Relaxed structures: C2/m SrBi2O4(100) on C2/m AlNbO4(110)

3 cells of SrBi2O4(100) on 2 of AlNbO4(110), with [011] along [1-12]; the film is strained by +3.1% and −3.2% in the plane and +0.4% along its normal. The learned potential PET-MAD placed the film on the substrate, for up to three pairs of terminations. DFT then relaxed up to 6 Å on each side of the interface, with the rest of the substrate held and the rest of the film rigid, and the same atoms of each slab alone.

The interface (24 Al, 24 Bi, 24 Nb, 144 O and 12 Sr atoms), relaxed in r2SCAN+rVV10:
228
Lattice="-4.4462 6.1866 0 -8.2298 -6.1866 0 0 0 51.84" pbc="T T F"
O -10.573 -0.026 6.65
O -4.235 -0.026 6.65
O -8.838 2.087 7.005
O -2.5 2.087 7.005
O -8.675 -1.704 7.122
O -2.337 -1.704 7.122
Al -8.878 0.165 7.294
Al -2.54 0.165 7.294
O -7.07 0.463 7.408
O -0.732 0.463 7.408
Nb -8.951 -3.448 7.573
Nb -7.06 2.739 7.573
O -7.184 -4.009 8.021
O -5.292 2.178 8.021
Nb -11.686 -0.088 8.104
Nb -5.348 -0.088 8.104
O -5.53 -1.879 8.359
O -3.638 4.307 8.359
Al -5.476 -3.663 8.594
Al -3.585 2.523 8.594
O -9.678 0.585 8.892
O -3.34 0.585 8.892
O -9.759 -3.369 9.22
O -7.867 2.817 9.22
O -11.825 0.338 10.153
O -5.487 0.338 10.153
O -5.599 -3.661 10.498
O -3.707 2.526 10.498
Al -9.973 0.57 10.749
Al -3.635 0.57 10.749
O -9.787 -1.235 11.004
O -3.448 -1.235 11.004
Nb -9.929 -3.009 11.14
Nb -8.037 3.178 11.14
O -8.211 0.881 11.282
O -1.873 0.881 11.282
O -8.25 -3.587 11.661
O -6.358 2.6 11.661
Nb -8.409 -5.885 11.83
Nb -6.518 0.302 11.83
O -6.652 -1.481 11.958
O -4.761 4.705 11.958
Al -6.505 -3.295 12.177
Al -4.613 2.892 12.177
O -10.84 0.944 12.397
O -4.502 0.944 12.397
O -4.657 -3.073 12.732
O -2.765 3.113 12.732
O -8.463 -5.494 13.751
O -6.572 0.693 13.751
O -6.726 -3.325 14.085
O -4.834 2.862 14.085
Al -11.061 0.914 14.306
Al -4.723 0.914 14.306
O -10.914 -0.9 14.524
O -4.576 -0.9 14.524
Nb -4.711 -2.683 14.652
Nb -2.819 3.504 14.652
O -9.316 1.206 14.821
O -2.978 1.206 14.821
O -9.362 -3.247 15.231
O -7.47 2.94 15.231
Nb -7.63 0.642 15.401
Nb -1.292 0.642 15.401
O -7.765 -1.141 15.528
O -5.873 5.046 15.528
Al -7.617 -2.955 15.747
Al -5.725 3.232 15.747
O -7.506 -4.903 15.967
O -5.614 1.284 15.967
O -5.769 -2.733 16.302
O -3.877 3.453 16.302
O -7.684 1.033 17.321
O -1.346 1.033 17.321
O -7.838 -2.984 17.656
O -5.947 3.202 17.656
Al -7.727 -4.932 17.876
Al -5.835 1.254 17.876
O -12.026 -0.559 18.095
O -5.688 -0.559 18.095
Nb -5.823 -2.343 18.222
Nb -3.931 3.844 18.222
O -10.429 1.546 18.392
O -4.091 1.546 18.392
O -10.474 -2.907 18.802
O -4.136 -2.907 18.802
Nb -8.742 0.982 18.971
Nb -2.404 0.982 18.971
O -8.877 -0.801 19.099
O -2.539 -0.801 19.099
Al -8.729 -2.615 19.317
Al -6.838 3.572 19.317
O -8.618 -4.563 19.538
O -6.727 1.624 19.538
O -6.881 -2.393 19.872
O -4.989 3.794 19.872
O -8.796 1.373 20.891
O -2.458 1.373 20.891
O -8.951 -2.644 21.226
O -7.059 3.542 21.226
Al -8.84 -4.592 21.446
Al -6.948 1.595 21.446
O -6.8 -0.219 21.665
O -0.462 -0.219 21.665
Nb -6.935 -2.003 21.793
Nb -5.043 4.184 21.793
O -7.102 -4.292 21.949
O -5.213 1.901 21.956
O -5.239 -2.574 22.33
O -3.346 3.622 22.34
Nb -9.867 1.328 22.528
Nb -3.532 1.334 22.542
O -9.981 -0.456 22.639
O -3.662 -0.45 22.636
Al -9.816 -2.266 22.837
Al -3.489 -2.259 22.836
O -7.845 1.949 23.11
O -1.497 1.953 23.105
O -7.948 -2.033 23.487
O -6.091 4.164 23.47
O -9.975 1.714 24.443
O -3.627 1.729 24.447
O -10.072 -2.288 24.679
O -3.78 -2.275 24.682
Al -8.075 1.924 24.986
Al -1.739 1.927 24.979
O -7.944 0.131 25.314
O -1.6 0.144 25.277
Nb -6.248 4.543 25.437
Nb -8.119 -1.665 25.462
O -8.207 -3.925 25.573
O -6.338 2.303 25.552
O -4.527 4.031 26.13
Nb -6.5 -4.499 26.165
O -6.429 -2.193 26.243
Al -10.938 -1.93 26.191
Al -4.615 -1.912 26.215
O -11.131 -0.121 26.183
Nb -4.625 1.777 26.199
O -4.829 -0.053 26.257
O -9.031 2.383 26.602
O -2.672 2.405 26.596
O -9.256 -1.708 26.988
O -2.943 -1.646 26.969
O -4.896 2.029 28.138
O -6.809 -4.647 28.187
Bi -9.054 0.384 28.806
Bi -0.795 0.383 28.754
Bi -4.832 -0.029 28.998
Bi -7.071 2.998 29.332
Bi -6.882 -2.831 29.386
O -6.94 0.819 29.415
O -2.846 0.893 29.426
Bi -2.743 3.128 29.366
O -8.934 -3.761 29.487
O -9.165 2.457 29.646
O -9.385 -0.631 30.583
O -4.828 5.71 30.563
O -4.865 -0.477 31.011
O -6.898 -3.23 31.369
O -6.891 3.033 31.36
O -2.958 2.996 31.377
Sr -11.217 0.586 31.996
Sr -6.933 0.62 32.046
Sr -2.802 0.619 32.029
Sr -9.021 -2.387 32.483
Sr -4.723 -2.438 32.478
Sr -4.955 3.894 32.549
O -8.91 -4.808 33.148
O -9.109 1.348 33.145
O -4.895 1.466 33.17
O -11.098 -1.267 33.691
O -6.873 -1.267 33.691
O -2.648 -1.267 33.691
Bi -8.935 -4.875 35.162
Bi -9.156 1.312 35.162
Bi -4.931 1.312 35.162
O -6.831 -4.144 35.348
O -8.957 -2.686 35.291
O -4.731 -2.686 35.291
O -7.052 2.042 35.348
O -2.826 2.042 35.348
O -4.952 3.501 35.291
Bi -11.078 -1.993 35.607
Bi -6.852 -1.993 35.607
Bi -7.073 4.194 35.607
Bi -11.246 0.94 38.51
Bi -7.02 0.94 38.51
Bi -2.795 0.94 38.51
O -8.919 -4.553 38.827
O -6.82 -3.095 38.77
O -9.14 1.633 38.827
O -4.915 1.633 38.827
O -7.041 3.092 38.77
O -2.815 3.092 38.77
Bi -8.942 -2.364 38.956
Bi -4.716 -2.364 38.956
Bi -4.937 3.822 38.956
O -11.223 0.213 40.426
O -6.998 0.213 40.426
O -2.772 0.213 40.426
O -8.975 -2.457 40.969
O -4.75 -2.458 40.969
O -4.971 3.729 40.969
Sr -8.908 -4.867 41.598
Sr -9.129 1.32 41.598
Sr -4.903 1.32 41.598
Sr -11.109 -1.638 42.127
Sr -6.884 -1.638 42.127
Sr -2.659 -1.638 42.127
O -6.819 -4.059 42.769
O -7.04 2.128 42.769
O -2.815 2.128 42.769
O -9.009 -0.533 43.275
O -4.784 -0.533 43.275
O -5.005 5.653 43.275
Bi -6.856 -4.093 44.784
Bi -7.077 2.093 44.784
Bi -2.852 2.093 44.784
O -8.976 -3.362 44.918
O -4.751 -3.362 44.918
O -11.1 -1.914 44.865
O -6.875 -1.914 44.865
O -2.65 -1.914 44.865
O -4.972 2.824 44.918
Bi -8.991 -1.227 45.183
Bi -4.766 -1.227 45.183
Bi -4.987 4.959 45.183

The strained slab of C2/m SrBi2O4(100) alone (24 Bi, 48 O and 12 Sr atoms), relaxed in r2SCAN+rVV10:
84
Lattice="-4.4462 6.1866 0 -8.2298 -6.1866 0 0 0 30.24" pbc="T T F"
Bi -9.111 0.217 6.982
Bi -4.886 0.217 6.982
Bi -0.661 0.217 6.982
O -8.909 -3.843 7.271
O -11.231 0.887 7.334
O -7.005 0.886 7.334
O -2.78 0.887 7.334
O -9.13 2.343 7.271
O -4.904 2.343 7.271
Bi -6.804 -3.117 7.424
Bi -7.025 3.069 7.424
Bi -2.799 3.069 7.424
O -9.098 -0.521 8.875
O -4.873 -0.521 8.875
O -5.093 5.665 8.875
O -6.842 -3.17 9.431
O -7.063 3.016 9.431
O -2.837 3.016 9.431
Sr -11.219 0.593 10.047
Sr -6.994 0.593 10.047
Sr -2.768 0.593 10.047
Sr -8.979 -2.361 10.595
Sr -4.754 -2.361 10.595
Sr -4.975 3.826 10.595
O -8.908 -4.779 11.213
O -9.129 1.407 11.213
O -4.904 1.407 11.213
O -11.106 -1.254 11.751
O -6.881 -1.254 11.751
O -2.656 -1.254 11.751
Bi -8.943 -4.862 13.222
Bi -9.164 1.325 13.222
Bi -4.938 1.325 13.222
O -6.839 -4.131 13.408
O -8.965 -2.673 13.351
O -4.739 -2.673 13.351
O -7.059 2.055 13.408
O -2.834 2.055 13.408
O -4.96 3.514 13.351
Bi -11.085 -1.98 13.667
Bi -6.86 -1.98 13.667
Bi -2.635 -1.98 13.667
Bi -11.253 0.953 16.57
Bi -7.028 0.953 16.57
Bi -2.803 0.953 16.57
O -6.827 -3.082 16.83
O -7.048 3.105 16.83
O -2.823 3.105 16.83
O -8.927 -4.541 16.887
O -9.148 1.646 16.887
O -4.922 1.646 16.887
Bi -8.949 -2.351 17.016
Bi -4.724 -2.352 17.016
Bi -4.945 3.835 17.016
O -11.231 0.226 18.486
O -7.005 0.226 18.486
O -2.78 0.226 18.486
O -8.983 -2.445 19.029
O -4.757 -2.445 19.029
O -4.978 3.742 19.029
Sr -8.915 -4.854 19.658
Sr -9.136 1.333 19.658
Sr -4.911 1.333 19.658
Sr -11.117 -1.626 20.188
Sr -6.891 -1.626 20.188
Sr -2.666 -1.626 20.188
O -6.827 -4.046 20.829
O -7.048 2.141 20.829
O -2.822 2.141 20.829
O -9.017 -0.521 21.335
O -4.792 -0.521 21.335
O -5.013 5.666 21.335
Bi -6.864 -4.081 22.844
Bi -7.085 2.106 22.844
Bi -2.859 2.106 22.844
O -11.108 -1.901 22.925
O -6.883 -1.901 22.925
O -2.657 -1.901 22.925
O -8.984 -3.35 22.978
O -4.759 -3.35 22.978
O -4.979 2.837 22.978
Bi -8.999 -1.215 23.243
Bi -4.774 -1.215 23.243
Bi -4.995 4.972 23.243
